Relaxed surfaces of SnMg11BeSi11As24 (P1)

Miller indices refer to the conventional cell with roughly a = 10.7 Å, b = 10.7 Å, c = 10.7 Å, alpha = 110.6°, beta = 104.4°, gamma = 78.3°. A slab's termination, or an adsorbate's site, needn't be the most stable one. Unless it was free, the lattice is the bulk crystal's, which may come from another functional.

A (1-12) slab (72 As, 3 Be, 33 Mg, 33 Si and 3 Sn atoms), relaxed in r2SCAN with the first 48 atoms held:
144
Lattice="16.6214 0 0 -4.1549 16.2144 0 0 0 25.072" pbc="T T F"
As 8.516 9.517 11.342
As 12.612 14.847 11.315
As 12.591 3.991 11.351
As 4.28 4.057 11.381
As 0.186 9.43 11.359
Mg 10.383 13.457 11.432
As 4.295 14.913 11.378
Si 6.21 2.712 11.515
Mg 10.319 2.652 11.524
Si 14.632 2.687 11.528
Mg 2.002 2.751 11.511
Si 2.075 8.029 11.526
Mg -2.079 8.123 11.527
Mg 6.404 8.084 11.497
Si 10.387 8.179 11.502
Si -2.065 13.52 11.515
Si 6.18 13.512 11.497
As 8.148 4.067 11.638
Mg 2.092 13.568 11.586
As -0.185 4.09 11.744
As 4.068 9.379 11.669
As 12.339 9.493 11.65
As 8.15 14.816 11.654
As -0.149 14.887 11.711
As 14.375 1.325 13.435
As 1.825 6.709 13.408
As -2.219 12.157 13.433
As 6.095 12.171 13.437
As 6.107 1.362 13.454
As 10.245 6.806 13.478
Mg -0.001 0.007 13.551
Si 4.151 0.071 13.609
Be 0.027 5.316 13.598
Si 8.321 5.355 13.598
Sn 12.539 5.445 13.599
Mg 4.1 5.484 13.58
Mg -0.015 10.759 13.592
Mg 8.325 10.779 13.572
Si 12.451 10.829 13.588
Si 4.169 10.851 13.58
Si 8.296 16.178 13.582
As 10.529 1.318 13.728
As 14.818 6.743 13.736
As 6.423 6.751 13.749
As 2.191 12.13 13.741
As 10.531 12.189 13.732
Mg 4.146 16.152 13.67
As 2.217 1.38 13.757
As 0.136 4.179 6.907
As 8.473 4.196 6.899
As 0.14 14.995 6.925
As 8.463 15 6.909
As 12.591 9.644 6.953
As 4.265 9.654 7.108
As 8.032 9.679 7.328
As 12.191 15.073 7.34
As 3.904 4.252 7.361
As -0.26 9.674 7.36
As 3.937 15.114 7.353
As 12.243 4.229 7.485
Mg 6.266 13.822 7.637
Mg 6.258 3.046 7.662
Mg 14.59 2.961 7.678
Mg 2.037 8.391 7.716
Mg 10.345 8.554 7.748
Mg -2.098 13.851 7.673
Si 1.879 3.125 7.799
Si 6.18 8.531 7.822
Si 10.183 13.895 7.833
Si 1.929 14.013 7.775
Si 10.181 3.153 7.858
Si 14.314 8.585 7.853
As 1.98 1.307 9.236
As 10.303 1.302 9.239
As 6.132 6.69 9.225
As 10.152 12.05 9.178
Mg 8.389 5.344 9.313
As 14.488 6.735 9.255
Mg 12.47 10.85 9.349
As 1.922 12.225 9.322
Mg 8.371 16.067 9.326
Si 8.318 0.016 9.42
Mg 0.047 5.204 9.399
Si 4.155 5.378 9.411
Si 12.49 5.481 9.444
Be 8.294 10.738 9.419
Si 0.005 10.76 9.416
Sn 4.206 10.84 9.431
Mg 0.061 16.138 9.366
Si -4.152 16.204 9.375
As 14.666 1.296 9.628
As 6.381 1.353 9.607
As 2.206 6.684 9.607
As 10.544 6.776 9.635
As 6.47 12.147 9.597
As -1.884 12.159 9.616
As 0.149 4.053 15.45
As 4.313 9.425 15.434
As 0.161 14.768 15.431
As 8.475 3.996 15.502
As 12.592 9.491 15.508
As 8.451 14.865 15.523
Si 10.374 2.596 15.728
Si 2.066 2.79 15.662
Mg 2.14 7.979 15.655
Si 6.263 8.11 15.69
Si 14.486 8.106 15.665
Si 2.203 13.491 15.705
Si 10.376 13.511 15.692
Mg 6.244 2.644 15.778
Mg 14.704 2.574 15.764
As 12.37 3.971 15.839
As 4.048 4.085 15.836
Mg 10.454 8.065 15.848
Mg -2.044 13.358 15.785
Mg 6.243 13.457 15.777
As 12.382 14.792 15.81
As -0.123 9.373 15.86
As 8.221 9.435 15.871
As 4.067 14.851 15.941
Be 8.168 0.364 17.273
Si 16.455 0.357 17.267
Si 3.926 5.9 17.269
Si 12.262 5.876 17.271
Si -0.225 11.216 17.266
Si 8.094 11.265 17.299
Sn 4.314 0.347 17.357
Mg 0.023 5.731 17.353
Mg 8.293 5.707 17.42
Mg 4.162 11.102 17.405
Mg 12.451 0.387 17.459
Mg 12.451 11.157 17.47
As 1.903 1.536 17.728
As 10.089 1.521 17.726
As 5.972 6.985 17.731
As 14.275 6.969 17.712
As 1.806 12.321 17.707
As 10.116 12.394 17.745
As 6.416 1.428 18.188
As 14.774 1.449 18.213
As 10.508 6.839 18.223
As 2.19 6.962 18.154
As -1.938 12.283 18.21
As 6.345 12.275 18.205

A (1-12) slab (72 As, 3 Be, 33 Mg, 33 Si and 3 Sn atoms), relaxed in r2SCAN with the first 48 atoms held:
144
Lattice="16.6214 0 0 -4.1549 16.2144 0 0 0 25.1225" pbc="T T F"
As 10.245 1.349 11.341
As 1.938 1.363 11.345
As 6.063 6.732 11.343
As 10.135 12.115 11.315
As 14.416 6.769 11.362
As 1.933 12.212 11.386
Si 0.011 0.043 11.488
Si 8.294 0.021 11.496
Si 4.139 5.37 11.49
Mg 8.308 5.413 11.458
Si 12.46 5.477 11.517
Be 8.336 10.722 11.506
Si 0.009 10.762 11.506
Sn 4.227 10.851 11.507
Mg 12.409 10.89 11.488
Mg 0.013 16.186 11.48
Mg 8.294 16.166 11.5
As 14.655 1.322 11.649
As 6.373 1.381 11.64
Mg -0.011 5.344 11.578
As 2.217 6.724 11.636
As 6.506 12.149 11.643
As 10.526 6.786 11.664
As -1.889 12.157 11.656
As 12.591 3.991 13.414
As 4.28 4.057 13.444
As 0.186 9.43 13.422
As 8.516 9.517 13.406
As 12.612 14.847 13.379
As 4.295 14.913 13.441
Mg 10.383 13.457 13.495
Si 6.21 2.712 13.578
Mg 10.319 2.652 13.587
Si 14.632 2.687 13.591
Mg 2.002 2.751 13.574
Si 2.075 8.029 13.59
Mg -2.079 8.123 13.59
Mg 6.404 8.084 13.561
Si 10.387 8.179 13.565
Si -2.065 13.52 13.578
Si 6.18 13.512 13.561
Mg 2.092 13.568 13.65
As 8.148 4.067 13.702
As 4.068 9.379 13.732
As 12.339 9.493 13.713
As 8.15 14.816 13.718
As -0.185 4.09 13.807
As -0.149 14.887 13.774
As 14.326 1.473 6.935
As 10.211 6.846 6.917
As 1.885 6.923 6.906
As 6.2 12.223 6.888
As -2.154 12.322 6.904
Sn 12.338 15.973 6.995
As 1.784 1.784 7.23
As 6.419 6.937 7.342
Be 3.663 0.901 7.353
As 10.57 1.574 7.36
As 14.749 7.003 7.364
As 2.399 12.317 7.359
As 10.69 12.386 7.364
As 5.649 0.365 7.65
Mg 4.068 5.747 7.684
Mg 12.426 5.735 7.723
Mg 8.406 11.028 7.749
Mg 0.013 11.12 7.654
Mg 8.319 0.226 7.755
Si 12.588 0.412 7.826
Si 8.447 5.826 7.801
Si 0.141 5.882 7.836
Si 4.433 11.267 7.804
Si 12.713 11.283 7.813
As 8.285 3.954 9.184
As 12.549 9.448 9.227
As 8.456 14.785 9.224
As 0.378 14.944 9.201
Mg 6.018 2.485 9.325
Mg 14.476 2.565 9.341
As -0.02 4.106 9.295
Mg 1.99 7.978 9.34
Mg 10.27 8.062 9.308
As 4.276 9.392 9.257
Mg 6.279 13.353 9.325
Mg -2.016 13.536 9.271
Si 1.904 2.722 9.367
Si 10.316 2.725 9.407
Si 6.31 8.079 9.407
Si 14.507 8.126 9.411
Si 2.197 13.484 9.376
Si 10.459 13.48 9.451
As 3.913 3.997 9.556
As -0.145 9.435 9.593
As 12.361 14.919 9.55
As 12.289 4.022 9.665
As 8.149 9.432 9.712
As 4.137 14.765 9.665
As 1.843 6.658 15.434
As 6.088 1.342 15.478
As 14.407 1.286 15.459
As 10.257 6.818 15.515
As 6.087 12.146 15.461
As -2.224 12.152 15.477
Si 4.13 0.037 15.713
Be 0.044 5.284 15.709
Si 8.343 5.367 15.671
Sn 12.529 5.454 15.654
Mg -0.076 10.694 15.747
Mg 8.263 10.691 15.706
Si 4.153 10.84 15.663
Si 12.444 10.838 15.667
Mg 12.454 16.109 15.723
Si 8.331 16.162 15.669
Mg 4.06 5.362 15.779
As 14.815 6.745 15.841
As 10.473 12.146 15.839
Mg 4.066 16.114 15.786
As 10.495 1.251 15.879
As 2.177 1.359 15.874
As 6.387 6.701 15.856
As 2.162 12.111 15.863
Si 10.586 3.116 17.188
Si 6.461 8.546 17.249
Mg 14.755 3.021 17.337
Si 2.243 3.194 17.341
Si -1.962 8.565 17.285
Si 2.291 13.955 17.28
Si 10.62 13.96 17.27
Mg 6.19 3.047 17.404
Mg 2.012 8.297 17.358
Mg -2.073 13.849 17.422
Mg 6.246 13.805 17.43
Mg 10.373 8.536 17.484
As 4.38 9.585 17.619
As 8.61 4.231 17.71
As 12.693 9.752 17.75
As 0.277 15.079 17.737
As 8.58 15.059 17.725
As 0.31 4.314 17.77
As 12.431 4.217 17.976
As -0.161 9.554 18.146
As 4.051 4.232 18.177
As 8.141 9.649 18.193
As 4.044 14.974 18.197
As 12.347 15.018 18.18

A (001) slab (48 As, 2 Be, 22 Mg, 22 Si and 2 Sn atoms), relaxed in r2SCAN with the first 44 atoms held:
96
Lattice="10.749 0 0 -2.0998 10.5441 0 0 0 31.8647" pbc="T T F"
As 8.23 0.03 11.426
As 2.145 9.423 11.408
As 8.592 4.16 11.496
As 1.861 5.324 11.454
Mg 1.043 1.289 13.821
Mg 4.797 2.682 13.773
Si 1.655 5.33 13.803
Mg 5.455 6.653 13.768
Mg -1.577 8.025 13.823
Si 2.198 9.257 13.767
Si 6.048 10.51 13.798
Si 8.674 4.031 13.853
As 7.294 2.144 14.451
As 0.147 3.655 14.517
As 0.891 7.442 14.516
As 4.427 8.94 14.48
As 3.437 0.693 14.708
As 3.786 4.873 14.726
As 7.78 5.991 14.768
As 8.065 10.124 14.824
Be 8.128 9.867 17.041
Si 3.228 0.663 17.052
Sn 7.116 2.009 17.121
Mg 0.064 3.356 17.109
Si 3.811 4.63 17.065
Si 7.639 6.037 17.124
Mg 0.619 7.395 17.129
Mg 4.513 8.508 17.062
As -0.456 9.67 17.739
As 2.538 2.798 17.773
As 6.927 8.12 17.813
As 6.074 4.355 17.854
As 5.393 0.159 17.988
As 9.478 1.294 18.02
As -0.998 5.534 18.042
As 2.988 6.618 18.035
Mg 6.552 7.964 20.35
Mg -0.432 9.307 20.285
Si 5.472 0.097 20.4
Si 9.17 1.433 20.37
Mg 2.187 2.689 20.354
Si -0.988 5.369 20.392
Si 2.794 6.659 20.388
Mg 6.004 4.019 20.475
Si 7.497 2.641 6.846
Si 4.904 9.329 6.806
Sn 8.635 10.416 6.78
Mg 3.795 1.219 7.682
Mg 4.341 5.43 7.702
As 3.346 7.712 7.685
Si 0.422 3.978 7.847
As -0.169 6.159 7.777
Mg 8.065 6.591 7.764
Be 1.234 7.87 7.784
As 6.28 0.833 7.853
As 9.721 2.238 7.887
As 6.908 8.851 8.14
As 2.665 3.521 8.207
As 6.693 4.502 8.162
As 0.166 9.796 8.158
Mg 3.256 7.324 10.316
Mg 5.922 0.636 10.411
Mg 9.696 1.977 10.526
Si 6.479 4.638 10.52
Mg -0.488 5.932 10.477
Si 7.057 8.614 10.498
Si 0.008 9.918 10.506
Si 2.73 3.303 10.597
As 4.968 2.957 11.216
As 5.696 6.775 11.163
As -1.485 8.236 11.225
As 1.392 1.489 11.257
As 1.234 5.034 21.045
As 0.495 0.879 21.231
As 5.573 10.339 21.153
As 4.474 2.062 21.349
As 8.564 3.531 21.344
As 4.878 6.192 21.269
As 8.974 7.353 21.34
As 2.141 8.78 21.271
Si 0.084 1.088 23.522
Si 4.322 6.307 23.533
As 3.161 8.471 23.549
As 9.539 3.175 23.618
Mg 0.763 4.941 23.583
As -0.808 7.249 23.601
Mg 6.974 0.044 23.733
Si 3.963 2.346 23.793
Mg 0.718 9.34 24.015
Si 7.771 7.888 24.12
Mg 7.041 3.747 24.521
As 3.163 4.515 24.493
As 7.322 10.044 24.628
As 2.101 1.145 24.746
As 6.281 6.305 24.854
As 5.685 1.727 25.184

A (22-1) slab (72 As, 3 Be, 33 Mg, 33 Si and 3 Sn atoms), relaxed in r2SCAN with the first 48 atoms held:
144
Lattice="13.6378 0 0 5.2548 19.7624 0 0 0 25.1664" pbc="T T F"
As 11.709 9.227 11.315
As 3.12 2.568 11.441
As 9.957 2.605 11.399
As 4.856 9.113 11.424
As 6.623 15.769 11.426
As 13.433 15.757 11.43
Si 14.506 3.283 11.546
Mg 13.691 13.143 11.493
Mg 6.959 13.193 11.499
Si 11.188 16.477 11.515
Mg 5.16 6.491 11.583
Mg 11.974 6.682 11.563
Si 16.201 9.843 11.567
Si 9.516 9.915 11.566
Si 18.011 16.459 11.581
Mg 8.659 19.738 11.567
Mg 10.237 0.023 11.739
Si 7.715 3.287 11.657
As 14.381 5.631 11.71
As 7.614 5.659 11.68
As 16.147 12.199 11.707
As 9.36 12.258 11.708
As 11.1 18.828 11.842
As 17.92 18.813 11.758
As 6.735 2.261 13.461
As 13.508 2.358 13.483
As 15.25 8.924 13.519
As 17.047 15.47 13.496
As 10.25 15.558 13.486
Mg 4.382 3.264 13.635
Mg 11.074 3.317 13.645
Si 15.372 6.573 13.63
As 8.533 8.978 13.558
Mg 12.786 9.837 13.59
Si 17.095 13.112 13.641
Si 10.345 13.199 13.63
Mg 7.828 16.493 13.63
Si 0.043 0.02 13.655
Be 6.894 0.043 13.672
Si 8.53 6.566 13.658
Sn 6.009 9.845 13.718
Mg 14.619 16.497 13.66
As 3.968 5.836 13.786
As 10.801 5.926 13.791
As 12.577 12.45 13.771
As 5.792 12.514 13.771
As 7.521 19.074 13.832
As 14.261 19.034 13.851
As 7.55 5.999 6.984
As 14.415 5.978 6.968
As 9.31 12.536 6.978
As 16.088 12.558 6.978
As 17.814 19.093 6.977
As 11.104 19.156 7.163
As 3.507 2.376 7.42
As 10.396 2.442 7.385
As 12.189 9.002 7.388
As 7.01 15.543 7.409
As 13.899 15.592 7.384
As 5.216 8.963 7.54
Mg 1.093 3.558 7.731
Mg 8.022 3.554 7.678
Mg 4.571 16.599 7.7
Mg 11.484 16.584 7.741
Si 10.689 0.172 7.82
Si 12.491 6.797 7.789
Mg 2.741 10.076 7.795
Mg 9.87 10.083 7.775
Si 3.812 0.132 7.935
Si 5.667 6.691 7.934
Si 7.42 13.254 7.875
Si 14.168 13.267 7.896
As 12.707 12.153 9.233
As 4.147 5.602 9.309
As 11.011 5.698 9.267
As 5.858 12.267 9.29
As 7.564 18.805 9.256
Mg 15.297 6.619 9.381
Mg 8.58 6.654 9.367
Be 12.873 9.885 9.429
Mg 10.318 13.146 9.387
Mg 16.993 13.148 9.375
Si 7.764 16.428 9.446
As 14.569 18.855 9.409
Mg 18.719 19.734 9.423
Si 4.263 3.236 9.48
Si 11.118 3.347 9.461
Si 6.085 9.917 9.488
Si 14.555 16.429 9.466
As 6.586 2.617 9.647
As 13.336 2.553 9.649
As 10 15.72 9.645
Sn 12.043 19.718 9.565
As 15.007 9.149 9.725
As 8.307 9.215 9.685
As 16.813 15.758 9.686
As 14.179 5.786 15.538
As 9.214 12.355 15.544
As 10.977 19.13 15.47
Mg 7.719 3.363 15.565
As 15.997 12.466 15.598
As 17.802 18.996 15.55
As 7.329 6.276 15.682
Si 4.965 6.674 15.707
Si 13.738 13.176 15.731
Si 15.536 19.657 15.683
Mg 14.459 3.18 15.808
Si 11.933 6.524 15.802
Mg 15.998 9.884 15.819
Mg 17.955 16.387 15.812
Mg 11.133 16.587 15.834
Si 8.758 19.75 15.783
As 10.128 2.273 15.912
As 4.809 9.007 15.897
Mg 9.411 9.721 15.925
Si 6.977 13.014 15.871
As 6.777 15.41 15.89
As 13.577 15.537 15.931
As 3.334 2.378 15.983
As 11.869 8.903 15.951
Be 6.42 9.705 17.188
Mg 7.299 0.326 17.27
Si 11.696 3.24 17.307
Si 4.837 3.552 17.284
Si 8.253 16.533 17.305
Si 15.142 16.518 17.348
As 7.963 8.043 17.396
Si 13.338 9.981 17.375
Mg 10.621 13.438 17.422
Mg 1.878 6.784 17.493
Mg 3.988 13.257 17.508
As 7.822 18.821 17.746
As 11.218 5.473 17.826
As 4.348 5.784 17.793
As 6.294 11.909 17.776
As 12.999 12.271 17.783
As 14.864 18.832 17.797
Mg 8.549 5.417 17.92
As 6.889 2.94 18.04
Sn 18.699 19.412 18.1
As 13.563 2.421 18.193
As 17.04 15.742 18.227
As 10.156 15.859 18.226
As 15.22 9.232 18.3

A (010) slab (48 As, 2 Be, 22 Mg, 22 Si and 2 Sn atoms), relaxed in r2SCAN with the first 54 atoms held:
96
Lattice="10.7512 0 0 2.7141 10.3982 0 0 0 34.0764" pbc="T T F"
As 3.612 1.81 11.527
Mg 8.006 6.235 11.477
Mg 6.003 2.929 11.969
As 4.292 8.905 12.104
Si 6.402 9.937 12.341
As 2.036 5.872 12.566
Si 4.339 6.622 12.755
As 10.381 2.401 12.899
Sn 2.134 3.273 13.207
As 11.063 9.2 13.23
Mg 13.411 10.267 13.588
As 9.11 5.954 13.832
Si 11.206 6.977 14.017
As 6.855 2.929 14.38
Si 9.037 3.675 14.442
As 7.173 9.934 14.55
Mg 6.935 0.394 14.792
As 5.112 6.24 14.882
Mg 7.386 7.4 15.213
As 3.296 3.097 15.556
Be 5.376 4.136 15.584
Si 3.1 0.778 16.026
As 3.606 10.367 15.997
As 12.008 7.002 16.224
Mg 3.753 7.793 16.403
As 9.942 3.417 16.604
Mg 1.535 4.495 16.899
As 7.993 0.139 17.178
Si 10.106 1.176 17.314
As 8.44 7.461 17.62
Si 10.66 8.243 17.719
As 5.992 4.122 17.782
As 4.028 0.519 18.189
Mg 8.433 4.891 18.172
Mg 6.352 1.688 18.53
As 4.804 7.645 18.8
Si 6.915 8.682 18.942
As 2.564 4.586 19.307
Si 4.794 5.352 19.33
As 10.886 1.185 19.547
Mg 2.604 2.02 19.764
As 11.525 7.989 19.908
Mg 3.12 9.07 20.146
As 9.657 4.707 20.517
Si 11.768 5.759 20.613
As 7.331 1.693 20.97
Si 9.579 2.414 21.077
As 7.662 8.666 21.183
As 5.711 5.093 21.545
Mg 10.105 9.517 21.494
Mg 8.102 6.212 21.987
As 3.677 1.789 22.122
Si 5.787 2.822 22.359
As 4.136 9.155 22.584
As 7.856 7.304 7.284
As 6.091 4.242 7.48
Mg 5.553 8.369 7.711
As 4.126 0.329 7.953
As 3.365 7.179 8.145
Mg 6.166 1.867 8.413
Si 7.918 5.283 8.357
As 2.606 3.96 8.526
Si 8.427 8.956 8.82
Si 4.49 5.27 8.965
As 0.375 1.215 9.061
As 10.842 8.575 9.094
Si 2.65 1.814 9.381
Mg 12.026 6.001 9.664
As 9.599 4.772 9.833
Mg 2.968 9.134 9.811
As 7.617 1.525 10.542
Si 9.779 2.462 10.532
As 5.523 5.374 11.127
Si 10.308 9.617 11.085
As 8.093 8.802 11.155
As 1.748 5.657 22.844
Si 6.409 9.915 22.774
Sn 4.235 6.568 23.2
As 10.472 2.031 23.272
Mg 2.073 3.197 23.598
As 11.236 9.097 23.869
Si 13.316 10.19 24.161
Mg 8.86 3.657 24.532
As 8.949 6.2 24.499
Si 11.235 6.779 24.523
As 6.426 2.861 24.62
Mg 6.71 0.295 24.831
As 7.093 9.659 25.001
Be 7.248 7.447 25.078
As 5.338 6.389 25.569
As 2.813 3.696 26.047
Mg 2.519 0.959 26.057
Si 5.2 4.123 26.31
Mg 3.215 7.709 26.405
As 2.931 10.309 26.421
As 12.165 5.75 26.532

A (10-1) slab (48 As, 2 Be, 22 Mg, 22 Si and 2 Sn atoms), relaxed in r2SCAN with the first 47 atoms held:
96
Lattice="10.749 0 0 -1.606 13.0437 0 0 0 30.612" pbc="T T F"
As 4.808 5.318 11.591
Si 6.397 12.692 11.562
Si 2.695 4.294 11.81
As -0.42 10.059 12.093
Mg 7.993 8.926 12.238
As 6.696 1.401 12.448
Mg 4.228 0.495 12.458
As 1.131 5.945 12.608
Si 9.616 5.168 12.914
As 6.345 10.797 12.977
Si 4.227 9.759 13.179
As 2.837 2.539 13.383
Mg 0.512 1.349 13.534
As 8.343 6.899 13.84
Mg 5.869 6.033 13.851
As 2.737 11.402 13.983
Si 0.529 10.653 14.171
As 9.592 3.237 14.257
Si 7.461 2.239 14.513
As 4.535 8.069 14.818
Sn 2.173 6.921 14.864
As -0.809 12.339 15.148
As 5.952 3.874 15.316
Mg 7.473 11.437 15.257
Si 3.73 3.126 15.464
As 0.449 8.786 15.699
Si 9.034 7.748 15.928
As 7.667 0.464 16.051
Mg 3.708 12.363 16.232
Mg -0.146 3.945 16.538
As 2.35 4.811 16.504
As 7.449 9.271 16.644
As 3.649 1.256 16.905
Be 5.284 8.614 16.95
Si 1.556 0.2 17.195
As 9.242 5.952 17.435
Mg 6.848 4.891 17.563
As 4.083 10.339 17.77
As 0.01 1.794 17.987
Mg 1.67 9.517 17.966
Si 8.523 1.045 18.17
As 5.221 6.767 18.204
Si 3.205 5.737 18.58
Mg 8.525 10.294 18.766
As 0.144 11.488 18.763
Mg 4.767 1.989 19.139
As 7.226 2.795 19.071
As 8.151 5.032 7.295
As 8.886 2.688 7.667
Mg 5.593 5.012 7.797
As 4.033 7.063 7.888
As -0.705 10.233 8.446
Si 7.13 1.489 8.494
As 5.146 2.556 8.588
Mg 1.848 5.985 8.597
As -0.251 7.758 8.864
Mg 7.475 10.273 8.873
Si 8.587 6.363 9.261
As 5.674 12.269 9.291
Be 3.259 1.881 9.457
Mg 3.335 11.181 9.733
As 1.858 3.572 9.752
Mg 10.218 2.602 9.955
As 7.003 7.968 9.998
Si 4.767 7.198 10.069
As 1.488 12.882 10.121
Si -0.51 11.685 10.453
Mg 6.449 3.45 10.799
As 8.8 4.63 10.837
Mg 0.994 8.151 11.142
As 3.495 8.953 11.067
As 10.278 0.314 11.267
As 1.594 7.284 19.313
Si -0.575 6.401 19.567
Si 4.74 11.164 19.741
As 6.866 12.239 19.714
As 3.328 3.949 20.083
Mg 0.948 2.729 20.338
As 8.792 8.167 20.42
Mg 6.334 7.275 20.508
As 3.215 12.788 20.534
Si 0.896 12.105 20.966
Si 7.949 3.648 21.168
As 10.083 4.687 21.17
As 5.055 9.436 21.343
Mg 2.734 8.01 21.526
Si 4.272 5.499 21.584
Mg 10.025 0.167 22.028
Si -1.077 9.528 22.004
As 1.706 0.888 22.064
Sn 6.827 0.219 22.213
As 6.435 5.224 22.232
As 1.108 10.101 22.325
Si 6.26 10.88 22.597
As 8.33 2.103 22.965
As 8.379 10.842 23.437

A (11-1) slab (48 As, 2 Be, 22 Mg, 22 Si and 2 Sn atoms), relaxed in r2SCAN with the first 41 atoms held:
96
Lattice="12.303 0 0 5.6121 11.8837 0 0 0 29.6642" pbc="T T F"
As 2.357 4.074 11.563
As 11.235 10.087 11.62
Mg 2.857 1.527 11.982
Sn 11.83 7.526 12.104
As 5.997 4.946 12.286
As 14.969 10.886 12.286
Si 15.521 8.62 12.644
Si 6.598 2.703 12.698
As 0.921 0.198 13.162
As 9.81 6.14 13.187
Si 10.431 3.811 13.299
Si 6.979 9.771 13.323
As 4.812 1.593 13.773
As 13.786 7.543 13.856
Mg 14.159 4.952 13.955
As 8.513 2.675 14.079
As 5.082 8.594 14.104
Mg 10.828 10.917 14.132
Mg 8.934 0.126 14.628
Mg 5.567 6.088 14.599
As 12.174 3.508 14.844
As 8.776 9.441 14.82
Si 12.74 1.243 15.217
Si 9.415 7.228 15.322
As 3.713 4.692 15.786
As 12.748 10.587 15.788
Si 4.176 2.401 15.897
Be 13.104 8.362 15.922
As 10.971 0.103 16.279
As 7.567 6.072 16.263
Mg 8.07 3.539 16.495
As 2.324 1.159 16.645
As 11.33 7.181 16.587
Mg 4.567 9.386 16.551
Mg 11.737 4.71 17.136
Mg 8.415 10.519 17.166
As 14.872 7.957 17.309
As 6.06 2.058 17.365
Si 3.178 5.782 17.807
Si 12.259 11.641 17.78
As 9.925 3.215 18.272
As 10.411 2.157 7.47
As 12.776 2.773 8.051
As 9.483 8.995 8.056
Si 10.157 0.042 8.317
As 13.65 10.808 8.415
As 4.65 4.65 8.48
Si 6.387 6.208 8.545
As 8.483 5.256 8.714
Be 1.216 0.821 8.842
As 5.44 11.056 8.943
Si 9.953 6.991 8.965
Mg 5.055 2.172 9.185
Mg 13.998 8.3 9.154
Mg 5.897 8.619 9.469
As 3.219 0.485 9.616
Mg 9.068 2.871 9.581
As 12.156 6.399 9.67
Si 12.728 4.021 10.121
Si 9.386 10.135 10.084
As 3.733 7.595 10.582
As 7.078 1.608 10.666
Si 4.189 5.263 10.709
Si 13.216 11.186 10.742
As 11.001 2.948 11.245
Mg 11.416 0.274 11.299
Mg 7.984 6.335 11.266
As 7.725 8.953 11.257
As 6.517 9.189 18.291
Si 10.399 0.912 18.447
Si 7.05 6.896 18.371
Mg 10.713 8.041 18.929
As 10.386 10.71 18.922
Mg 1.93 1.927 18.979
As 13.718 4.605 18.962
As 5.091 5.737 19.237
As 14.171 11.521 19.221
Sn 5.536 3.187 19.775
Mg 14.884 8.957 19.793
As 12.18 0.569 19.955
As 8.643 6.591 20.086
Si 9.237 4.236 20.307
Si 12.473 5.815 20.518
Si 6.115 10.179 20.466
As 12.587 8.005 20.894
Si 9.766 11.737 21.041
As 3.469 2.122 21.052
Mg 6.164 7.201 21.222
Mg 7.553 0.715 21.365
Mg 12.761 2.621 21.393
As 7.465 3.309 21.56
As 4.494 9.074 21.671
As 11.067 4.54 21.863
Mg 10.336 9.075 21.884
As 8 10.42 21.9
As 11.38 11.321 22.668

A (110) slab (48 As, 2 Be, 22 Mg, 22 Si and 2 Sn atoms), relaxed in r2SCAN with the first 40 atoms held:
96
Lattice="10.7466 0 0 0.9914 13.6017 0 0 0 29.1941" pbc="T T F"
Si 10.203 5.988 11.601
Si 10.69 12.794 11.669
As 10.557 1.385 11.793
As 11.061 8.177 11.801
Si 5.909 0.396 12.293
Be 6.379 7.23 12.299
As 6.653 2.571 12.73
As 7.173 9.291 12.763
Mg 2.174 1.55 12.859
Mg 2.712 8.261 12.873
As 3.127 3.888 13.414
As 3.676 10.653 13.437
Mg 9.126 2.698 13.544
Mg 9.605 9.473 13.57
As 10.218 5.047 13.774
As 10.789 11.821 13.818
Si 5.348 3.882 14.192
As 6.236 6.017 14.228
Si 5.9 10.546 14.221
As 6.793 12.779 14.372
Si 1.591 4.988 14.822
Si 2.157 11.715 14.865
As 1.835 0.405 15.217
As 2.388 7.168 15.242
Mg 8.5 6.117 15.443
Mg 9.164 12.911 15.535
As 9.078 1.704 15.947
As 9.585 8.452 15.985
Mg 4.875 7.196 16.088
Sn 4.325 0.441 16.203
As 5.368 2.895 16.392
As 5.921 9.59 16.377
Si 1.069 8.415 16.745
Si 0.528 1.645 16.845
As 1.418 3.828 16.872
As 1.931 10.61 16.925
Si 7.546 2.734 17.419
Si 8.048 9.557 17.391
As 8.248 4.96 17.79
As 8.828 11.74 17.819
Si 5.948 11.442 7.297
As 5.017 0.186 7.366
As 5.567 7.121 7.531
As 2.027 8.62 8.05
As 1.721 1.768 8.143
As 9.001 2.288 8.268
Si 4.28 5.283 8.267
Mg 1.763 6.091 8.274
Mg 10.627 0.007 8.405
As 9.134 9.481 8.475
Mg 7.176 0.529 8.719
Sn 7.798 7.378 8.936
Si 3.835 1.355 9.065
Si 4.194 8.398 9.108
As 5.075 3.407 9.265
As 5.038 10.589 9.271
Si 10.838 2.502 9.699
Si 11.18 9.256 9.694
As 1.104 11.563 10.038
Mg 7.494 3.4 10.241
As 0.791 4.698 10.183
Mg 7.408 10.447 10.453
Mg 3.37 4.839 11
As 7.912 5.9 11.035
Mg 3.575 11.73 11.033
As 8.43 12.818 10.959
As 3.817 0.411 11.237
As 4.377 7.255 11.152
Mg 4.28 10.668 18.015
Mg 3.666 3.821 18.176
As 4.733 6.198 18.328
As 5.171 13.064 18.521
Mg 10.73 5.043 18.756
Mg 11.277 11.915 18.8
As 0.704 0.596 18.904
As 1.124 7.384 18.889
Si 7.356 12.993 19.327
Si 6.803 6.195 19.373
As 7.426 1.586 19.5
As 7.954 8.354 19.471
Be 2.732 0.537 19.828
Si 3.296 7.254 19.8
Mg 9.971 2.128 20.277
Mg 10.446 8.971 20.304
As 4.115 9.37 20.301
As 3.563 2.481 20.445
Mg 5.928 3.253 20.826
Mg 6.513 9.961 20.86
Si 2.272 4.176 21.128
Si 2.782 11.032 21.123
As 10.788 4.389 21.33
As 11.298 11.176 21.366
As 6.681 12.412 21.571
As 6.152 5.691 21.653
As 4.162 12.826 21.692
As 3.63 6.041 21.83
